Relaxed structures from a DFT study of a Si dangling bond (backed by three Si) near the interface of SiO2 on Si0.75Ge0.25(001) strained to Si

They can include metastable forms and reference structures, such as a clean host or a free molecule. Learned potentials proposed many of the starting structures, and made any amorphous part.

A reaction's end (Ge20H6O69Si113), relaxed in r2SCAN:
208
Lattice="10.8886 0 0 0 10.8886 0 0.5327 0.1803 30.2467" pbc="T T T"
O 2.748 8.22 0.102
O 8.297 2.681 0.24
Si 3.675 9.505 0.448
Si 7.483 7.286 0.52
Si 4.413 4.105 0.62
Si 1.618 7.092 0.599
Si 1.25 1.362 0.714
Si 9.114 9.053 0.738
Si 7.225 1.543 0.777
Si 9.382 3.784 0.84
H 4.906 8.921 1.231
Si 2.821 5.41 1.824
Si 8.288 5.554 1.949
Si 2.757 0.111 1.997
Si 0.08 8.197 1.971
Si 5.69 2.78 2.062
Si 5.948 7.931 2.113
Si 8.309 10.829 2.08
Si 10.89 2.635 2.185
Si 4.239 1.405 3.329
Si 1.508 4.067 3.31
Si 4.227 6.745 3.258
Si 1.468 9.532 3.341
Si 7.02 4.155 3.402
Si 9.702 6.777 3.365
Si 9.608 1.265 3.52
Si 6.921 9.557 3.457
Si 2.903 8.176 4.642
Si 2.881 2.753 4.706
Si 8.345 8.165 4.734
Si 8.322 2.749 4.784
Ge 0.162 5.409 4.757
Ge 5.549 5.424 4.763
Ge 0.133 10.814 4.839
Ge 5.523 10.907 4.794
Ge 1.528 1.389 6.15
Ge 1.564 6.83 6.122
Si 4.173 9.497 6.144
Ge 6.943 1.409 6.185
Si 4.196 4.063 6.167
Si 9.681 4.055 6.177
Ge 6.96 6.834 6.152
Si 9.64 9.468 6.208
Si 2.883 5.442 7.544
Si 8.319 5.421 7.523
Si 0.147 8.145 7.538
Si 5.559 8.188 7.532
Si 2.856 10.868 7.531
Si 8.307 10.879 7.549
Si 0.137 2.72 7.559
Si 5.559 2.75 7.56
Si 4.195 1.373 8.876
Si 9.651 1.364 8.919
Si 1.524 4.064 8.896
Si 6.963 4.079 8.904
Si 4.22 6.824 8.913
Si 9.668 6.785 8.881
Si 1.497 9.51 8.896
Si 6.93 9.529 8.899
Si 8.31 8.156 10.222
Si 2.892 2.734 10.273
Si 8.311 2.739 10.296
Ge 5.587 5.435 10.296
Ge 11.014 5.396 10.276
Si 2.866 8.193 10.281
Ge 5.535 10.902 10.274
Ge 11.007 10.854 10.3
Si 9.606 9.468 11.649
Ge 1.543 1.367 11.684
Ge 6.9 1.411 11.707
Si 4.229 4.064 11.696
Si 9.665 4.058 11.709
Ge 1.523 6.787 11.677
Ge 6.99 6.828 11.702
Si 4.177 9.561 11.69
Si 10.945 8.098 13.011
Si 5.567 8.23 13.004
Si 8.232 10.818 12.99
Si 11.048 2.713 13.054
Si 2.92 5.426 13.072
Si 8.344 5.426 13.102
Si 2.867 10.899 13.139
Si 5.545 2.778 13.165
Si 9.613 1.284 14.255
Si 1.425 9.427 14.318
Si 1.562 4.053 14.413
Si 4.275 6.881 14.376
Si 6.888 9.524 14.434
Si 6.983 4.131 14.508
Si 9.654 6.796 14.505
Si 4.191 1.417 14.564
Si 10.902 10.747 15.59
Si 8.38 2.647 15.706
Si 2.81 8.155 15.703
Ge 11.098 5.408 15.822
Ge 5.775 5.736 15.848
Si 8.277 8.214 15.811
Ge 5.586 10.915 15.908
Si 3.032 2.97 15.95
O 1.077 0.887 16.3
Si 10.082 3.615 16.986
Si 4.213 4.599 17.087
Si 1.819 6.572 17.128
Si 3.959 9.613 17.093
Si 9.423 9.753 17.101
Si 7.304 1.159 17.157
Si 0.814 2.003 17.446
O 2.323 2.619 17.45
Ge 6.939 7.178 17.506
O 3.033 5.603 17.655
O 8.374 10.902 17.657
H 3.028 10.539 17.796
H 9.652 3.983 18.348
O 5.021 3.976 18.356
O 1.108 7.213 18.446
O 9.999 8.967 18.424
O 6.808 2.009 18.46
Si 5.336 8.567 18.611
O 11.204 1.206 18.764
Si 6.323 3.407 19.116
O 7.551 4.475 19.155
O 9.592 6.418 19.195
Si 10.635 7.672 19.176
Si 8.01 6.03 19.384
O 5.934 9.857 19.457
O 4.738 7.54 19.755
Si 10.917 1.242 20.351
O 5.847 3.116 20.616
O 9.326 1.186 20.71
O 11.04 8.14 20.67
O 0.666 2.613 20.889
O 4.64 0.799 21.011
O 7.741 6.338 20.97
Si 5.632 10.417 20.953
O 0.697 10.784 20.973
O 3.254 2.985 21.235
Si 4.547 7.678 21.364
Si 4.709 2.353 21.466
O 1.583 4.978 21.624
Si 10.927 9.447 21.616
O 7.03 10.905 21.574
O 3.022 7.283 21.724
Si 8.588 0.265 21.836
Si 1.776 3.359 21.787
O 4.924 9.205 21.776
O 9.345 9.723 21.861
O 5.502 6.671 22.181
Si 7.001 6.121 22.402
Si 2.314 6.085 22.55
O 6.978 4.564 22.866
O 5.2 2.535 23.001
O 0.776 9.175 23.017
O 8.734 0.986 23.267
O 1.516 2.835 23.291
O 3.457 5.265 23.353
O 7.673 6.988 23.595
O 1.313 6.696 23.654
Si 6.194 3.513 23.831
H 1.959 3.251 24.037
Si 0.64 8.065 24.18
O 9.99 7.758 24.471
Si 8.088 1.225 24.72
O 7.202 2.579 24.678
O 5.325 4.373 24.894
Si 3.908 5.137 24.89
Si 8.556 7.232 24.929
O 7.185 10.817 25.136
O 1.333 8.603 25.518
O 2.73 4.233 25.555
O 4.04 6.593 25.566
O 9.321 1.448 25.74
O 8.695 5.824 25.731
O 7.935 8.379 25.902
O 5.418 8.861 25.927
H 2.793 10.609 26.029
Si 6.868 9.575 26.137
O 0.747 2.706 26.398
Si 4.53 7.697 26.646
Si 2.119 9.457 26.639
Si 10.138 2.255 26.869
Si 2.025 3.581 26.855
O 9.326 3.624 27.202
Si 8.947 5.207 27.208
O 3.234 8.44 27.277
O 3.122 2.632 27.569
O 5.245 4.243 27.634
O 6.898 10.205 27.64
O 5.395 6.904 27.773
O 1.076 9.995 27.755
O 5.441 1.543 27.883
O 1.622 4.779 27.85
O 10.18 6.037 27.885
O 10.319 1.215 28.105
O 7.587 5.395 28.053
Si 4.583 2.875 28.212
Si 6.01 5.51 28.333
Si 6.117 0.291 28.665
Si 0.543 5.532 28.787
Si 11.026 10.806 28.794
O 9.947 9.787 29.438
O 4.932 10.311 29.39
O 1.337 6.736 29.52
O 7.134 0.902 29.75
O 4.468 3.104 29.814
O 10.851 4.465 29.842
O 5.742 5.388 29.932
O 1.034 0.414 30.04
H 2.368 2.524 30.044

A reaction's end (Ge20H6O69Si113), relaxed in HSE06:
208
Lattice="10.8886 0 0 0 10.8886 0 0.5327 0.1803 30.2467" pbc="T T T"
O 2.828 8.191 0.18
O 8.331 2.711 0.277
Si 4.417 4.125 0.644
Si 1.672 7.095 0.615
Si 1.292 1.27 0.721
Si 3.947 9.314 0.651
Si 7.255 1.565 0.778
Si 7.47 7.378 0.787
Si 9.16 9.107 0.765
Si 9.448 3.778 0.858
Si 2.831 5.419 1.863
Si 2.828 0.029 1.986
Si 8.33 5.522 1.989
Si 0.107 8.198 1.979
Si 5.593 8.201 1.959
Si 5.686 2.768 2.061
Si 8.299 10.85 2.107
Si 0.059 2.602 2.185
Si 4.218 1.402 3.33
Si 1.514 4.067 3.322
Si 4.215 6.777 3.273
Si 7.004 4.147 3.406
Si 9.709 6.806 3.387
Si 1.477 9.546 3.357
Si 6.862 9.55 3.417
Si 9.621 1.278 3.527
Si 2.884 2.759 4.715
Si 2.88 8.17 4.663
Si 8.306 8.187 4.715
Si 8.318 2.755 4.783
Ge 0.151 5.407 4.763
Ge 5.541 5.444 4.752
Ge 0.13 10.817 4.847
Ge 5.514 10.911 4.792
Ge 1.544 6.831 6.135
Ge 6.952 6.84 6.15
Si 4.161 9.5 6.144
Ge 1.526 1.395 6.154
Ge 6.936 1.409 6.178
Si 4.196 4.076 6.161
Si 9.669 4.057 6.181
Si 9.614 9.475 6.196
Si 2.876 5.444 7.544
Si 8.311 5.427 7.521
Si 5.548 8.194 7.529
Si 11.009 8.151 7.531
Si 2.851 10.871 7.532
Si 8.297 10.884 7.547
Si 11.019 2.725 7.558
Si 5.553 2.757 7.55
Si 4.19 1.38 8.868
Si 9.641 1.37 8.914
Si 1.518 4.067 8.892
Si 6.955 4.082 8.896
Si 4.208 6.831 8.908
Si 9.656 6.79 8.878
Si 1.482 9.512 8.883
Si 6.921 9.534 8.892
Si 8.299 8.161 10.213
Si 2.886 2.737 10.264
Si 8.302 2.744 10.287
Ge 5.577 5.438 10.284
Ge 11.007 5.404 10.267
Si 2.852 8.2 10.27
Ge 5.529 10.91 10.266
Ge 10.998 10.858 10.289
Si 9.597 9.471 11.637
Ge 1.537 1.369 11.672
Ge 6.893 1.416 11.702
Si 4.221 4.066 11.685
Si 9.656 4.063 11.696
Ge 1.516 6.793 11.672
Ge 6.979 6.832 11.69
Si 4.164 9.567 11.675
Si 11.039 2.718 13.034
Si 10.936 8.108 13.002
Si 5.553 8.236 12.986
Si 8.227 10.818 12.979
Si 2.916 5.429 13.059
Si 8.335 5.43 13.086
Si 2.86 10.902 13.127
Si 5.533 2.783 13.155
Si 9.612 1.287 14.235
Si 1.421 9.434 14.31
Si 1.554 4.054 14.39
Si 4.267 6.886 14.361
Si 6.875 9.525 14.415
Si 6.974 4.136 14.489
Si 9.641 6.803 14.484
Si 4.179 1.419 14.551
Si 10.893 10.753 15.577
Si 8.373 2.648 15.674
Si 2.807 8.157 15.69
Ge 11.09 5.413 15.789
Ge 5.77 5.744 15.831
Si 8.256 8.212 15.791
Si 3.013 2.972 15.931
Ge 5.577 10.915 15.891
O 1.055 0.876 16.319
Si 10.069 3.623 16.948
Si 7.299 1.166 17.129
Si 4.201 4.6 17.064
Si 1.811 6.571 17.103
Si 3.959 9.609 17.085
Si 9.405 9.752 17.068
Si 0.797 2.016 17.438
O 2.304 2.629 17.426
Ge 6.932 7.179 17.5
O 3.023 5.604 17.628
O 8.366 10.907 17.622
H 3.026 10.535 17.782
O 5.02 3.981 18.326
H 9.622 4.008 18.298
O 6.807 2.025 18.424
O 1.093 7.211 18.413
O 9.987 8.959 18.38
Si 5.335 8.571 18.614
O 11.187 1.259 18.776
Si 6.316 3.413 19.092
O 7.542 4.481 19.146
Si 10.628 7.68 19.147
O 9.586 6.428 19.19
Si 8.01 6.029 19.383
O 5.924 9.866 19.454
O 4.759 7.546 19.767
Si 10.913 1.271 20.362
O 5.831 3.116 20.587
O 11.046 8.168 20.629
O 9.328 1.211 20.736
O 0.663 2.632 20.913
O 4.641 0.803 21.011
O 7.752 6.325 20.971
Si 5.635 10.425 20.95
O 0.694 10.805 20.961
O 3.251 2.985 21.242
Si 4.573 7.687 21.374
Si 4.708 2.357 21.455
O 1.595 4.987 21.65
Si 10.928 9.462 21.589
O 7.036 10.912 21.561
O 3.053 7.279 21.73
Si 8.589 0.267 21.838
Si 1.781 3.368 21.803
O 4.933 9.218 21.779
O 9.347 9.728 21.834
O 5.542 6.705 22.203
Si 7.03 6.125 22.412
Si 2.335 6.097 22.562
O 6.981 4.569 22.874
O 5.212 2.542 22.982
O 0.77 9.182 22.99
O 8.732 0.949 23.286
O 1.528 2.84 23.303
O 3.472 5.274 23.363
O 7.737 6.967 23.601
O 1.341 6.727 23.659
Si 6.2 3.509 23.826
H 1.967 3.256 24.049
Si 0.667 8.097 24.176
O 10.029 7.779 24.509
Si 8.088 1.215 24.732
O 7.204 2.566 24.663
O 5.329 4.353 24.897
Si 3.92 5.126 24.896
Si 8.595 7.238 24.944
O 7.183 10.818 25.169
O 1.381 8.669 25.486
O 2.741 4.223 25.555
O 4.061 6.575 25.576
O 9.319 1.461 25.748
O 8.746 5.841 25.763
O 7.95 8.383 25.9
O 5.438 8.836 25.97
H 2.845 10.63 26.12
Si 6.879 9.57 26.165
O 0.761 2.698 26.402
Si 4.542 7.669 26.666
Si 2.148 9.46 26.665
Si 10.155 2.248 26.874
Si 2.033 3.58 26.856
O 9.363 3.626 27.219
Si 8.979 5.205 27.232
O 3.24 8.408 27.283
O 3.124 2.642 27.582
O 5.305 4.162 27.667
O 6.916 10.197 27.664
O 1.621 4.789 27.832
O 5.393 6.843 27.78
O 1.082 9.964 27.775
O 10.186 6.038 27.948
O 5.365 1.46 28.002
O 10.342 1.192 28.095
O 7.606 5.382 28.059
Si 4.571 2.84 28.265
Si 6.027 5.459 28.34
Si 6.154 0.246 28.741
Si 0.582 5.539 28.807
Si 11.022 10.778 28.799
O 9.926 9.76 29.433
O 1.393 6.733 29.533
H 7.724 7.319 29.6
O 5.114 10.209 29.566
O 7.224 0.949 29.717
O 4.411 3.15 29.847
O 10.916 4.472 29.874
O 5.779 5.375 29.946
H 2.383 2.4 30.005
O 0.971 0.363 30.091

A reaction's end (Ge20H6O69Si113), relaxed in HSE06:
208
Lattice="10.8886 0 0 0 10.8886 0 0.5327 0.1803 30.2467" pbc="T T T"
O 2.841 8.18 0.162
O 8.319 2.73 0.262
Si 7.34 7.229 0.505
Si 4.404 4.114 0.639
Si 1.706 7.066 0.597
Si 9.137 8.758 0.582
Si 3.962 9.3 0.642
Si 1.261 1.258 0.712
Si 7.23 1.613 0.769
Si 9.41 3.819 0.873
H 9.248 10.218 1.492
Si 2.845 5.411 1.862
Si 0.124 8.132 1.949
Si 5.646 8.168 1.883
Si 2.821 0.025 1.962
Si 8.268 5.575 1.964
Si 5.667 2.783 2.071
Si 0.047 2.628 2.17
Si 8.189 0.14 2.29
Si 4.231 6.802 3.244
Si 4.205 1.394 3.322
Si 1.516 4.07 3.319
Si 1.451 9.551 3.32
Si 6.999 4.174 3.403
Si 9.694 6.783 3.362
Si 6.846 9.49 3.401
Si 9.643 1.377 3.613
Si 2.872 8.186 4.632
Si 2.883 2.759 4.711
Ge 5.527 5.461 4.745
Si 8.321 8.177 4.701
Si 8.299 2.821 4.831
Ge 0.156 5.417 4.753
Ge 0.129 10.817 4.848
Ge 5.522 10.913 4.773
Ge 1.55 6.843 6.121
Ge 6.951 6.846 6.141
Si 4.157 9.51 6.126
Ge 1.528 1.399 6.153
Ge 6.929 1.417 6.179
Si 4.191 4.085 6.155
Si 9.679 4.099 6.204
Si 9.606 9.478 6.191
Si 5.548 2.768 7.548
Si 2.873 5.453 7.537
Si 8.31 5.454 7.534
Si 5.544 8.204 7.516
Si 11.011 8.16 7.522
Si 2.856 10.879 7.529
Si 8.293 10.891 7.543
Si 11.018 2.732 7.557
Si 4.188 1.391 8.868
Si 9.639 1.376 8.91
Si 1.517 4.077 8.889
Si 6.954 4.092 8.893
Si 4.208 6.839 8.9
Si 9.657 6.812 8.884
Si 1.483 9.52 8.877
Si 6.915 9.542 8.887
Si 8.296 8.177 10.215
Si 2.884 2.748 10.263
Si 8.3 2.752 10.284
Ge 5.576 5.447 10.281
Ge 11.005 5.413 10.265
Si 2.851 8.206 10.264
Ge 5.527 10.919 10.264
Ge 10.998 10.865 10.284
Si 9.597 9.483 11.639
Ge 1.534 1.377 11.669
Ge 6.893 1.423 11.701
Si 4.22 4.075 11.683
Si 9.654 4.071 11.693
Ge 1.516 6.8 11.669
Ge 6.978 6.84 11.689
Si 4.162 9.574 11.671
Si 11.036 2.725 13.032
Si 10.935 8.115 13
Si 5.551 8.243 12.983
Si 8.227 10.827 12.981
Si 2.915 5.437 13.058
Si 8.333 5.436 13.084
Si 2.858 10.909 13.124
Si 5.532 2.79 13.153
Si 9.61 1.296 14.238
Si 1.419 9.441 14.308
Si 1.553 4.06 14.387
Si 4.266 6.894 14.359
Si 6.874 9.531 14.414
Si 4.178 1.424 14.549
Si 6.973 4.142 14.488
Si 9.64 6.808 14.482
Si 10.89 10.757 15.576
Si 8.37 2.656 15.677
Si 2.805 8.163 15.688
Ge 11.089 5.416 15.787
Ge 5.768 5.749 15.829
Si 8.254 8.215 15.789
Si 3.012 2.977 15.928
Ge 5.575 10.919 15.89
O 1.054 0.877 16.322
Si 10.069 3.627 16.95
Si 7.296 1.169 17.13
Si 4.2 4.605 17.06
Si 1.809 6.576 17.101
Si 3.958 9.612 17.086
Si 9.402 9.754 17.068
Si 0.797 2.018 17.44
O 2.304 2.633 17.423
Ge 6.931 7.18 17.5
O 3.022 5.609 17.625
O 8.364 10.911 17.62
H 3.027 10.538 17.784
O 5.018 3.984 18.322
H 9.628 4.012 18.302
O 6.802 2.026 18.426
O 1.09 7.214 18.411
O 9.985 8.962 18.38
Si 5.334 8.57 18.614
O 11.192 1.264 18.78
Si 6.311 3.414 19.091
O 7.539 4.48 19.144
Si 10.626 7.683 19.147
O 9.585 6.43 19.191
Si 8.009 6.028 19.383
O 5.925 9.864 19.453
O 4.758 7.545 19.767
Si 10.914 1.271 20.366
O 5.823 3.121 20.586
O 11.047 8.17 20.628
O 9.327 1.209 20.735
O 0.66 2.633 20.921
Si 5.634 10.424 20.949
O 4.641 0.802 21.006
O 7.752 6.317 20.972
O 0.694 10.805 20.965
O 3.247 2.981 21.253
Si 4.574 7.685 21.375
Si 4.706 2.355 21.456
Si 10.928 9.46 21.591
O 7.035 10.911 21.56
O 1.593 4.986 21.659
O 3.055 7.274 21.733
Si 8.589 0.264 21.837
Si 1.777 3.367 21.814
O 4.933 9.217 21.778
O 9.347 9.725 21.833
O 5.544 6.704 22.202
Si 7.03 6.119 22.414
Si 2.339 6.094 22.57
O 6.975 4.565 22.88
O 5.217 2.531 22.982
O 0.769 9.179 22.993
O 8.733 0.945 23.285
O 1.52 2.841 23.314
O 3.474 5.266 23.369
O 7.739 6.962 23.6
O 1.354 6.73 23.672
Si 6.199 3.499 23.83
H 1.96 3.259 24.058
Si 0.669 8.097 24.183
O 10.033 7.768 24.51
Si 8.091 1.207 24.733
O 7.207 2.559 24.667
O 5.322 4.333 24.904
Si 3.919 5.117 24.903
Si 8.599 7.227 24.945
O 7.189 10.809 25.171
O 1.373 8.679 25.495
O 2.731 4.224 25.563
O 4.071 6.567 25.578
O 9.325 1.449 25.745
O 8.746 5.826 25.758
O 7.957 8.373 25.901
O 5.445 8.834 25.979
H 2.851 10.626 26.136
Si 6.889 9.561 26.169
O 0.775 2.662 26.419
Si 4.552 7.66 26.67
Si 2.156 9.453 26.675
Si 10.16 2.228 26.878
Si 2.049 3.549 26.864
O 9.377 3.611 27.219
Si 8.992 5.193 27.228
O 3.244 8.394 27.282
O 3.161 2.61 27.556
O 5.321 4.161 27.673
O 6.937 10.193 27.667
O 5.405 6.837 27.781
O 1.101 9.954 27.802
O 1.64 4.732 27.871
O 10.222 6.021 27.912
O 5.42 1.472 28.022
O 10.329 1.161 28.097
O 7.626 5.369 28.061
Si 4.592 2.836 28.264
Si 6.048 5.46 28.346
Si 6.177 0.234 28.75
Si 0.594 5.522 28.806
Si 11.01 10.753 28.805
O 9.904 9.702 29.391
O 1.415 6.722 29.512
O 5.109 10.213 29.554
O 7.255 0.901 29.752
O 4.389 3.141 29.844
O 10.895 4.499 29.894
O 5.775 5.356 29.946
H 2.329 2.363 29.957
O 0.903 0.336 30.131
